Relaxed crystal structures

BiSc(BO3)2 (R-3), relaxed in r2SCANh:
{"group": "R-3", "cell": {"a": 4.936, "c": 16.124}, "sites": [["Bi", "3a", 0, 0, 0], ["Sc", "3b", 0, 0, 0.5], ["B", "6c", 0, 0, 0.2437], ["O", "18f", 0.0332, 0.2934, 0.2447]]}

TlBi7Sc8(BO3)16 (R-3), relaxed in r2SCANh:
{"group": "R-3", "cell": {"a": 9.849, "c": 32.148}, "sites": [["Tl", "3a", 0, 0, 0], ["Bi", "3b", 0, 0, 0.5], ["Bi", "9e", 0.5, 0, 0], ["Bi", "9d", 0.5, 0, 0.5], ["Sc", "6c", 0, 0, 0.2502], ["Sc", "18f", 0.5006, 0.0015, 0.2506], ["B", "6c", 0, 0, 0.1213], ["B", "6c", 0, 0, 0.622], ["B", "18f", 0.1642, 0.8339, 0.9561], ["B", "18f", 0.1664, 0.8333, 0.4549], ["O", "18f", 0.1787, 0.9803, 0.958], ["O", "18f", 0.6822, 0.9807, 0.9556], ["O", "18f", 0.1808, 0.4768, 0.9555], ["O", "18f", 0.684, 0.4806, 0.9559], ["O", "18f", 0.1838, 0.9805, 0.4554], ["O", "18f", 0.6837, 0.9808, 0.4554], ["O", "18f", 0.1842, 0.4805, 0.4558], ["O", "18f", 0.682, 0.4797, 0.4552]]}

NaBi7Sc8(BO3)16 (R-3), relaxed in r2SCANh:
{"group": "R-3", "cell": {"a": 9.847, "c": 32.019}, "sites": [["Na", "3a", 0, 0, 0], ["Bi", "3b", 0, 0, 0.5], ["Bi", "9e", 0.5, 0, 0], ["Bi", "9d", 0.5, 0, 0.5], ["Sc", "6c", 0, 0, 0.2508], ["Sc", "18f", 0.5011, 0.0065, 0.2509], ["B", "6c", 0, 0, 0.1224], ["B", "6c", 0, 0, 0.623], ["B", "18f", 0.1677, 0.8349, 0.9568], ["B", "18f", 0.1679, 0.8352, 0.4545], ["O", "18f", 0.1836, 0.9775, 0.9541], ["O", "18f", 0.6781, 0.9784, 0.9572], ["O", "18f", 0.1852, 0.4832, 0.959], ["O", "18f", 0.6795, 0.4787, 0.9567], ["O", "18f", 0.1844, 0.9818, 0.4551], ["O", "18f", 0.6825, 0.9784, 0.4553], ["O", "18f", 0.1812, 0.4802, 0.4542], ["O", "18f", 0.6861, 0.4813, 0.4568]]}

Bi8AuSc7(BO3)16 (P-1), relaxed in r2SCANh:
{"group": "P-1", "cell": {"a": 12.155, "b": 12.256, "c": 12.337, "alpha": 47.27, "beta": 47.81, "gamma": 47.36}, "sites": [["Au", "1a", 0, 0, 0], ["Sc", "1b", 0, 0, 0.5], ["Sc", "1c", 0, 0.5, 0], ["Sc", "1d", 0.5, 0, 0], ["Sc", "1e", 0.5, 0.5, 0], ["Sc", "1f", 0.5, 0, 0.5], ["Sc", "1g", 0, 0.5, 0.5], ["Sc", "1h", 0.5, 0.5, 0.5], ["Bi", "2i", 0.2548, 0.2566, 0.2381], ["Bi", "2i", 0.749, 0.2512, 0.2543], ["Bi", "2i", 0.243, 0.7515, 0.2588], ["Bi", "2i", 0.2498, 0.2534, 0.7454], ["B", "2i", 0.3755, 0.3703, 0.3709], ["B", "2i", 0.8774, 0.3698, 0.3707], ["B", "2i", 0.3736, 0.8745, 0.3712], ["B", "2i", 0.3764, 0.3679, 0.8653], ["B", "2i", 0.867, 0.8715, 0.396], ["B", "2i", 0.8712, 0.3631, 0.8716], ["B", "2i", 0.3605, 0.876, 0.8706], ["B", "2i", 0.8669, 0.8741, 0.871], ["O", "2i", 0.8888, 0.008, 0.2671], ["O", "2i", 0.3908, 0.0071, 0.2261], ["O", "2i", 0.8939, 0.5007, 0.2249], ["O", "2i", 0.8743, 0.0063, 0.7249], ["O", "2i", 0.3935, 0.4998, 0.2247], ["O", "2i", 0.3703, 0.0077, 0.7266], ["O", "2i", 0.8955, 0.4913, 0.7266], ["O", "2i", 0.3952, 0.4932, 0.7179], ["O", "2i", 0.2162, 0.8862, 0.0064], ["O", "2i", 0.7252, 0.8889, 0.0048], ["O", "2i", 0.2296, 0.3901, -0.007], ["O", "2i", 0.2286, 0.8863, 0.5024], ["O", "2i", 0.7281, 0.3822, -0.0001], ["O", "2i", 0.7184, 0.8774, 0.5247], ["O", "2i", 0.2291, 0.3899, 0.5002], ["O", "2i", 0.7314, 0.3874, 0.5016], ["O", "2i", 0.0065, 0.2145, 0.8845], ["O", "2i", 0.5072, 0.2207, 0.8878], ["O", "2i", 0.0008, 0.7288, 0.8842], ["O", "2i", 0.0079, 0.2222, 0.389], ["O", "2i", 0.4938, 0.7315, 0.891], ["O", "2i", 0.5053, 0.2213, 0.3922], ["O", "2i", -0.0018, 0.7232, 0.4014], ["O", "2i", 0.5062, 0.7273, 0.3873]]}

AgBi8Sc7(BO3)16 (P-1), relaxed in r2SCANh:
{"group": "P-1", "cell": {"a": 12.147, "b": 12.223, "c": 12.285, "alpha": 47.47, "beta": 47.86, "gamma": 47.52}, "sites": [["Ag", "1a", 0, 0, 0], ["Sc", "1b", 0, 0, 0.5], ["Sc", "1c", 0, 0.5, 0], ["Sc", "1d", 0.5, 0, 0], ["Sc", "1e", 0.5, 0.5, 0], ["Sc", "1f", 0.5, 0, 0.5], ["Sc", "1g", 0, 0.5, 0.5], ["Sc", "1h", 0.5, 0.5, 0.5], ["Bi", "2i", 0.2534, 0.2551, 0.2406], ["Bi", "2i", 0.7498, 0.2497, 0.2529], ["Bi", "2i", 0.2447, 0.751, 0.2564], ["Bi", "2i", 0.2495, 0.2523, 0.7468], ["B", "2i", 0.3749, 0.3703, 0.3712], ["B", "2i", 0.8762, 0.3702, 0.3709], ["B", "2i", 0.3729, 0.8746, 0.3717], ["B", "2i", 0.3756, 0.3683, 0.8664], ["B", "2i", 0.8674, 0.8725, 0.3906], ["B", "2i", 0.8719, 0.3636, 0.8717], ["B", "2i", 0.3621, 0.8752, 0.8715], ["B", "2i", 0.8679, 0.8739, 0.8716], ["O", "2i", 0.8869, 0.0085, 0.2572], ["O", "2i", 0.3899, 0.0067, 0.2262], ["O", "2i", 0.893, 0.5009, 0.2253], ["O", "2i", 0.8776, 0.0057, 0.7253], ["O", "2i", 0.3932, 0.4998, 0.2249], ["O", "2i", 0.3728, 0.007, 0.7272], ["O", "2i", 0.8947, 0.4925, 0.7267], ["O", "2i", 0.3943, 0.494, 0.7193], ["O", "2i", 0.2183, 0.8853, 0.0071], ["O", "2i", 0.7249, 0.8895, 0.0047], ["O", "2i", 0.2288, 0.3896, 0.9949], ["O", "2i", 0.2275, 0.8883, 0.5027], ["O", "2i", 0.7281, 0.3818, 0.0004], ["O", "2i", 0.7195, 0.8797, 0.5208], ["O", "2i", 0.2284, 0.3896, 0.5006], ["O", "2i", 0.7303, 0.3873, 0.502], ["O", "2i", 0.0076, 0.2163, 0.8839], ["O", "2i", 0.5063, 0.2212, 0.8886], ["O", "2i", 0.0007, 0.7283, 0.8861], ["O", "2i", 0.0068, 0.2228, 0.3885], ["O", "2i", 0.4954, 0.7306, 0.8908], ["O", "2i", 0.5047, 0.2218, 0.3916], ["O", "2i", 0.9988, 0.7243, 0.3992], ["O", "2i", 0.505, 0.7277, 0.388]]}

AgBi8Sc7(BO3)16 (P-1), relaxed in r2SCAN:
{"group": "P-1", "cell": {"a": 12.17, "b": 9.297, "c": 9.376, "alpha": 63.93, "beta": 76.71, "gamma": 76.46}, "sites": [["Ag", "1a", 0, 0, 0], ["Sc", "1d", 0.5, 0, 0], ["Sc", "2i", 0.2502, 0.5031, 0.0004], ["Sc", "2i", 0.2509, 0.0043, 0.4971], ["Sc", "1h", 0.5, 0.5, 0.5], ["Sc", "1g", 0, 0.5, 0.5], ["Bi", "2i", 0.5007, 0.251, 0.2476], ["Bi", "2i", 0.001, 0.2529, 0.2474], ["Bi", "2i", 0.751, 0.7449, 0.2536], ["Bi", "2i", 0.2476, 0.7544, 0.2545], ["B", "2i", 0.9992, 0.8738, 0.3874], ["B", "2i", 0.4956, 0.8733, 0.3719], ["B", "2i", 0.2468, 0.3749, 0.3694], ["B", "2i", 0.7447, 0.3668, 0.3725], ["B", "2i", 0.2376, 0.8774, 0.8699], ["B", "2i", 0.7406, 0.8703, 0.8736], ["B", "2i", 0.4936, 0.3722, 0.869], ["B", "2i", 0.99, 0.3606, 0.8702], ["O", "2i", 0.0208, 0.0101, 0.2546], ["O", "2i", 0.506, 0.0038, 0.2255], ["O", "2i", 0.2564, 0.5057, 0.2239], ["O", "2i", 0.7545, 0.4963, 0.2257], ["O", "2i", 0.2438, 0.0099, 0.7256], ["O", "2i", 0.7419, 0.0008, 0.7271], ["O", "2i", 0.5018, 0.5027, 0.7226], ["O", "2i", 0.0044, 0.4858, 0.7243], ["O", "2i", 0.1668, 0.8865, 0.0058], ["O", "2i", 0.6718, 0.8871, 0.0061], ["O", "2i", 0.4223, 0.3917, -0.001], ["O", "2i", 0.9186, 0.3796, -0.002], ["O", "2i", 0.4238, 0.8901, 0.5025], ["O", "2i", 0.9187, 0.8793, 0.5166], ["O", "2i", 0.6733, 0.3874, 0.5025], ["O", "2i", 0.1742, 0.391, 0.4993], ["O", "2i", 0.0606, 0.2141, 0.8861], ["O", "2i", 0.5593, 0.2249, 0.8867], ["O", "2i", 0.3063, 0.7323, 0.8881], ["O", "2i", 0.8089, 0.7245, 0.8895], ["O", "2i", 0.3135, 0.2276, 0.3874], ["O", "2i", 0.8092, 0.2184, 0.3926], ["O", "2i", 0.5615, 0.7254, 0.3887], ["O", "2i", 0.0616, 0.7257, 0.3975]]}

AgBi8Sc7(BO3)16 (P-1), relaxed in r2SCANh:
{"group": "P-1", "cell": {"a": 12.149, "b": 9.278, "c": 9.361, "alpha": 63.86, "beta": 76.62, "gamma": 76.35}, "sites": [["Ag", "1a", 0, 0, 0], ["Sc", "1d", 0.5, 0, 0], ["Sc", "2i", 0.2501, 0.5035, 0.0003], ["Sc", "2i", 0.2511, 0.0044, 0.497], ["Sc", "1h", 0.5, 0.5, 0.5], ["Sc", "1g", 0, 0.5, 0.5], ["Bi", "2i", 0.501, 0.251, 0.2471], ["Bi", "2i", 0.0012, 0.2532, 0.2473], ["Bi", "2i", 0.7512, 0.7446, 0.2539], ["Bi", "2i", 0.2479, 0.7543, 0.2549], ["B", "2i", 0.9992, 0.8739, 0.3878], ["B", "2i", 0.4958, 0.8732, 0.372], ["B", "2i", 0.2471, 0.3748, 0.3692], ["B", "2i", 0.7447, 0.3663, 0.3727], ["B", "2i", 0.2366, 0.8779, 0.8697], ["B", "2i", 0.7406, 0.8705, 0.8736], ["B", "2i", 0.4934, 0.3724, 0.8686], ["B", "2i", 0.9896, 0.3597, 0.8704], ["O", "2i", 0.0206, 0.0108, 0.2554], ["O", "2i", 0.506, 0.004, 0.2257], ["O", "2i", 0.2564, 0.5059, 0.2238], ["O", "2i", 0.7541, 0.496, 0.226], ["O", "2i", 0.2435, 0.0105, 0.7255], ["O", "2i", 0.7416, 0.0012, 0.7271], ["O", "2i", 0.5017, 0.503, 0.7222], ["O", "2i", 0.0043, 0.4845, 0.7244], ["O", "2i", 0.1651, 0.8872, 0.0054], ["O", "2i", 0.672, 0.8872, 0.0062], ["O", "2i", 0.4223, 0.3918, 0.9987], ["O", "2i", 0.9186, 0.3792, 0.9981], ["O", "2i", 0.424, 0.8895, 0.5028], ["O", "2i", 0.9187, 0.8788, 0.5172], ["O", "2i", 0.6736, 0.3867, 0.5032], ["O", "2i", 0.1744, 0.3905, 0.4993], ["O", "2i", 0.06, 0.2125, 0.887], ["O", "2i", 0.559, 0.225, 0.8862], ["O", "2i", 0.3058, 0.7329, 0.8884], ["O", "2i", 0.8091, 0.7247, 0.8893], ["O", "2i", 0.314, 0.2275, 0.3868], ["O", "2i", 0.8093, 0.2179, 0.3925], ["O", "2i", 0.562, 0.7254, 0.3883], ["O", "2i", 0.0619, 0.7259, 0.3976]]}

Bi8Sc7Ir(BO3)16 (R-3), relaxed in r2SCAN:
{"group": "R-3", "cell": {"a": 9.882, "c": 32.233}, "sites": [["Ir", "3a", 0, 0, 0], ["Sc", "3b", 0, 0, 0.5], ["Sc", "9e", 0.5, 0, 0], ["Sc", "9d", 0.5, 0, 0.5], ["Bi", "6c", 0, 0, 0.2498], ["Bi", "18f", 0.5008, 0.0009, 0.2505], ["B", "6c", 0, 0, 0.3717], ["B", "6c", 0, 0, 0.8724], ["B", "18f", 0.8354, 0.6703, 0.0375], ["B", "18f", 0.8335, 0.6667, 0.5385], ["O", "18f", 0.8494, 0.8169, 0.0375], ["O", "18f", 0.3507, 0.8136, 0.0388], ["O", "18f", 0.8534, 0.3121, 0.0395], ["O", "18f", 0.3474, 0.312, 0.0384], ["O", "18f", 0.8497, 0.8132, 0.5392], ["O", "18f", 0.3516, 0.8142, 0.5396], ["O", "18f", 0.8494, 0.3135, 0.5392], ["O", "18f", 0.3501, 0.3136, 0.5388]]}

AgBi8Sc7(BO3)16 (P-1), relaxed in r2SCAN:
{"group": "P-1", "cell": {"a": 12.162, "b": 9.3, "c": 9.326, "alpha": 88.87, "beta": 63.89, "gamma": 76.48}, "sites": [["Ag", "1a", 0, 0, 0], ["Sc", "1d", 0.5, 0, 0], ["Sc", "2i", 0.2484, 0.5033, 0.0021], ["Sc", "2i", 0.1264, 0.2457, 0.498], ["Sc", "2i", 0.6239, 0.2496, 0.5049], ["Bi", "2i", 0.4366, 0.3747, 0.2511], ["Bi", "2i", 0.9369, 0.3785, 0.2531], ["Bi", "2i", 0.6887, 0.8717, 0.2527], ["Bi", "2i", 0.1874, 0.8795, 0.2461], ["B", "2i", 0.9029, 0.0685, 0.3887], ["B", "2i", 0.405, 0.0576, 0.3681], ["B", "2i", 0.151, 0.5585, 0.3734], ["B", "2i", 0.6513, 0.5553, 0.3712], ["B", "2i", 0.2712, 0.8096, 0.8653], ["B", "2i", 0.7732, 0.8076, 0.8736], ["B", "2i", 0.5239, 0.3087, 0.8729], ["B", "2i", 0.0227, 0.2958, 0.8706], ["O", "2i", 0.955, 0.1398, 0.2562], ["O", "2i", 0.4514, 0.1154, 0.2223], ["O", "2i", 0.1974, 0.6159, 0.2272], ["O", "2i", 0.6999, 0.6105, 0.2237], ["O", "2i", 0.3143, 0.8694, 0.7212], ["O", "2i", 0.8114, 0.8667, 0.7283], ["O", "2i", 0.5671, 0.3675, 0.7274], ["O", "2i", 0.0731, 0.3453, 0.7227], ["O", "2i", 0.1653, 0.8864, -0.0003], ["O", "2i", 0.6711, 0.8904, 0.0062], ["O", "2i", 0.4204, 0.3913, 1.0043], ["O", "2i", 0.9206, 0.3803, 0.9987], ["O", "2i", 0.3005, 0.139, 0.4978], ["O", "2i", 0.791, 0.139, 0.5203], ["O", "2i", 0.5472, 0.641, 0.4994], ["O", "2i", 0.046, 0.6405, 0.5037], ["O", "2i", 0.0888, 0.1574, 0.8874], ["O", "2i", 0.5863, 0.1698, 0.8879], ["O", "2i", 0.3356, 0.6751, 0.8873], ["O", "2i", 0.8373, 0.6693, 0.8879], ["O", "2i", 0.2125, 0.4201, 0.3919], ["O", "2i", 0.7109, 0.4168, 0.3919], ["O", "2i", 0.4672, 0.9191, 0.3856], ["O", "2i", 0.9627, 0.925, 0.3962]]}

AgBi8Sc7(BO3)16 (P-1), relaxed in r2SCANh:
{"group": "P-1", "cell": {"a": 12.142, "b": 9.282, "c": 9.308, "alpha": 88.75, "beta": 63.82, "gamma": 76.38}, "sites": [["Ag", "1a", 0, 0, 0], ["Sc", "1d", 0.5, 0, 0], ["Sc", "2i", 0.2484, 0.5035, 0.002], ["Sc", "2i", 0.1263, 0.2453, 0.4982], ["Sc", "2i", 0.6237, 0.2495, 0.505], ["Bi", "2i", 0.4367, 0.3747, 0.2509], ["Bi", "2i", 0.9369, 0.379, 0.2533], ["Bi", "2i", 0.6889, 0.8714, 0.2528], ["Bi", "2i", 0.1879, 0.8795, 0.246], ["B", "2i", 0.9029, 0.069, 0.3891], ["B", "2i", 0.4052, 0.0574, 0.3677], ["B", "2i", 0.1511, 0.5583, 0.3735], ["B", "2i", 0.6513, 0.555, 0.3712], ["B", "2i", 0.2706, 0.8098, 0.8651], ["B", "2i", 0.7733, 0.8078, 0.8736], ["B", "2i", 0.5237, 0.3087, 0.8726], ["B", "2i", 0.0223, 0.2949, 0.8709], ["O", "2i", 0.9541, 0.1412, 0.257], ["O", "2i", 0.4512, 0.1157, 0.2222], ["O", "2i", 0.1974, 0.6157, 0.2274], ["O", "2i", 0.6997, 0.6104, 0.2237], ["O", "2i", 0.3142, 0.8699, 0.721], ["O", "2i", 0.8114, 0.8673, 0.7283], ["O", "2i", 0.5667, 0.3679, 0.7273], ["O", "2i", 0.0731, 0.3438, 0.7228], ["O", "2i", 0.1639, 0.8864, 0.9992], ["O", "2i", 0.6714, 0.8907, 0.0063], ["O", "2i", 0.4204, 0.391, 0.0043], ["O", "2i", 0.9206, 0.3801, 0.9989], ["O", "2i", 0.3006, 0.1382, 0.4977], ["O", "2i", 0.791, 0.1389, 0.5212], ["O", "2i", 0.5473, 0.6407, 0.4996], ["O", "2i", 0.046, 0.6402, 0.504], ["O", "2i", 0.088, 0.1562, 0.8885], ["O", "2i", 0.5862, 0.1696, 0.8871], ["O", "2i", 0.3353, 0.6757, 0.8875], ["O", "2i", 0.8375, 0.6694, 0.8876], ["O", "2i", 0.2126, 0.4197, 0.392], ["O", "2i", 0.711, 0.4164, 0.3918], ["O", "2i", 0.468, 0.9188, 0.3848], ["O", "2i", 0.963, 0.9254, 0.3958]]}

AgBi8Sc7(BO3)16 (P1), relaxed in r2SCANh:
{"group": "P1", "cell": {"a": 12.233, "b": 9.276, "c": 9.275, "alpha": 89.62, "beta": 63.76, "gamma": 76.89}, "sites": [["Ag", "1a", 0.9362, 0.3852, 0.258], ["Bi", "1a", -0.0024, 0.0043, 0.0038], ["Bi", "1a", 0.4346, 0.3756, 0.2496], ["Bi", "1a", 0.678, 0.8675, 0.2559], ["Bi", "1a", 0.1924, 0.874, 0.2578], ["Bi", "1a", 0.5666, 0.6202, 0.7507], ["Bi", "1a", 0.0605, 0.6126, 0.7481], ["Bi", "1a", 0.3222, 0.131, 0.7462], ["Bi", "1a", 0.8072, 0.13, 0.7406], ["Sc", "1a", 0.5014, -0.0028, -0.001], ["Sc", "1a", 0.247, 0.498, 0.0051], ["Sc", "1a", 0.7486, 0.4964, 0.0033], ["Sc", "1a", 0.1237, 0.2518, 0.4945], ["Sc", "1a", 0.6269, 0.2541, 0.4935], ["Sc", "1a", 0.3743, 0.7488, 0.5056], ["Sc", "1a", 0.8759, 0.7469, 0.4965], ["B", "1a", 0.9003, 0.0561, 0.3715], ["B", "1a", 0.4006, 0.0592, 0.3704], ["B", "1a", 0.1509, 0.5576, 0.3728], ["B", "1a", 0.6458, 0.5591, 0.3753], ["B", "1a", 0.2755, 0.8077, 0.8707], ["B", "1a", 0.7769, 0.8061, 0.8708], ["B", "1a", 0.526, 0.3055, 0.8696], ["B", "1a", 0.0209, 0.3095, 0.8738], ["B", "1a", 0.0997, 0.9484, 0.6298], ["B", "1a", 0.5991, 0.9401, 0.6294], ["B", "1a", 0.8469, 0.4435, 0.6313], ["B", "1a", 0.3506, 0.4422, 0.6277], ["B", "1a", 0.7217, 0.1914, 0.1321], ["B", "1a", 0.2281, 0.1892, 0.1241], ["B", "1a", 0.473, 0.6925, 0.1329], ["B", "1a", 0.9781, 0.6925, 0.1252], ["O", "1a", 0.9384, 0.1194, 0.2264], ["O", "1a", 0.4486, 0.1152, 0.2236], ["O", "1a", 0.1994, 0.6138, 0.227], ["O", "1a", 0.6879, 0.6179, 0.2282], ["O", "1a", 0.3172, 0.8691, 0.7284], ["O", "1a", 0.8225, 0.8651, 0.7261], ["O", "1a", 0.5716, 0.3612, 0.7231], ["O", "1a", 0.0797, 0.3645, 0.7273], ["O", "1a", 0.0581, 0.887, 0.7765], ["O", "1a", 0.5543, 0.8808, 0.7743], ["O", "1a", 0.7901, 0.3871, 0.7781], ["O", "1a", 0.3079, 0.385, 0.7742], ["O", "1a", 0.6794, 0.1306, 0.274], ["O", "1a", 0.1836, 0.1295, 0.2709], ["O", "1a", 0.4253, 0.6365, 0.2796], ["O", "1a", 0.9297, 0.6473, 0.2726], ["O", "1a", 0.1669, 0.8882, 0.0063], ["O", "1a", 0.6714, 0.8871, 0.003], ["O", "1a", 0.4227, 0.3881, 0.0004], ["O", "1a", 0.9144, 0.3855, -0.0043], ["O", "1a", 0.2962, 0.1394, 0.5001], ["O", "1a", 0.7959, 0.139, 0.5021], ["O", "1a", 0.5445, 0.6498, 0.5067], ["O", "1a", 0.0461, 0.6411, 0.5024], ["O", "1a", 0.8293, 0.1116, 0.996], ["O", "1a", 0.3318, 0.1001, 0.993], ["O", "1a", 0.5763, 0.61, 1.0025], ["O", "1a", 0.0815, 0.6133, 0.9928], ["O", "1a", 0.7045, 0.8624, 0.4982], ["O", "1a", 0.2023, 0.8612, 0.501], ["O", "1a", 0.4526, 0.3573, 0.4964], ["O", "1a", 0.956, 0.3629, 0.5121], ["O", "1a", 0.0863, 0.167, 0.8835], ["O", "1a", 0.5887, 0.1669, 0.8849], ["O", "1a", 0.3361, 0.6746, 0.8933], ["O", "1a", 0.8379, 0.6672, 0.8878], ["O", "1a", 0.2125, 0.4216, 0.3936], ["O", "1a", 0.7005, 0.4216, 0.3923], ["O", "1a", 0.4628, 0.9204, 0.3879], ["O", "1a", 0.9648, 0.9219, 0.3867], ["O", "1a", 0.9124, 0.8326, 0.1054], ["O", "1a", 0.4122, 0.8317, 0.1172], ["O", "1a", 0.6599, 0.3245, 0.1096], ["O", "1a", 0.1741, 0.3267, 0.1056], ["O", "1a", 0.7857, 0.5824, 0.6136], ["O", "1a", 0.2878, 0.5797, 0.6129], ["O", "1a", 0.535, 0.0781, 0.6136], ["O", "1a", 0.0373, 0.083, 0.6139]]}

AgBi8Sc7(BO3)16 (P-1), relaxed in r2SCANh:
{"group": "P-1", "cell": {"a": 12.283, "b": 9.226, "c": 9.283, "alpha": 89.56, "beta": 63.09, "gamma": 77.48}, "sites": [["Ag", "1a", 0, 0, 0], ["Sc", "1d", 0.5, 0, 0], ["Sc", "2i", 0.2535, 0.4971, -0.0036], ["Sc", "2i", 0.1263, 0.246, 0.5022], ["Sc", "2i", 0.624, 0.2502, 0.4942], ["Bi", "2i", 0.4325, 0.3808, 0.2526], ["Bi", "2i", 0.9345, 0.3769, 0.2537], ["Bi", "2i", 0.6843, 0.8796, 0.2468], ["Bi", "2i", 0.1892, 0.8727, 0.2539], ["B", "2i", 0.8982, 0.0556, 0.3578], ["B", "2i", 0.403, 0.0596, 0.3715], ["B", "2i", 0.1477, 0.5592, 0.3714], ["B", "2i", 0.6495, 0.5601, 0.373], ["B", "2i", 0.2908, 0.8047, 0.8771], ["B", "2i", 0.7752, 0.8066, 0.8727], ["B", "2i", 0.5271, 0.3055, 0.8692], ["B", "2i", 0.0199, 0.3028, 0.8774], ["O", "2i", 0.9466, 0.1191, 0.2114], ["O", "2i", 0.4489, 0.1162, 0.2241], ["O", "2i", 0.1988, 0.6107, 0.2211], ["O", "2i", 0.6933, 0.619, 0.2271], ["O", "2i", 0.327, 0.8637, 0.7304], ["O", "2i", 0.8198, 0.8665, 0.7267], ["O", "2i", 0.5735, 0.362, 0.7214], ["O", "2i", 0.0697, 0.3637, 0.7329], ["O", "2i", 0.2005, 0.8894, 0.0153], ["O", "2i", 0.6663, 0.8823, 0.0037], ["O", "2i", 0.4222, 0.3876, -0.0003], ["O", "2i", 0.9155, 0.3823, 0.0103], ["O", "2i", 0.2979, 0.1405, 0.5024], ["O", "2i", 0.7925, 0.1402, 0.4812], ["O", "2i", 0.5454, 0.64, 0.5063], ["O", "2i", 0.0443, 0.6483, 0.4984], ["O", "2i", 0.0849, 0.1623, 0.8847], ["O", "2i", 0.5902, 0.1691, 0.8862], ["O", "2i", 0.35, 0.6601, 0.8804], ["O", "2i", 0.84, 0.6715, 0.8905], ["O", "2i", 0.2044, 0.4232, 0.3969], ["O", "2i", 0.7123, 0.423, 0.388], ["O", "2i", 0.4661, 0.9222, 0.3885], ["O", "2i", 0.9603, 0.922, 0.3777]]}
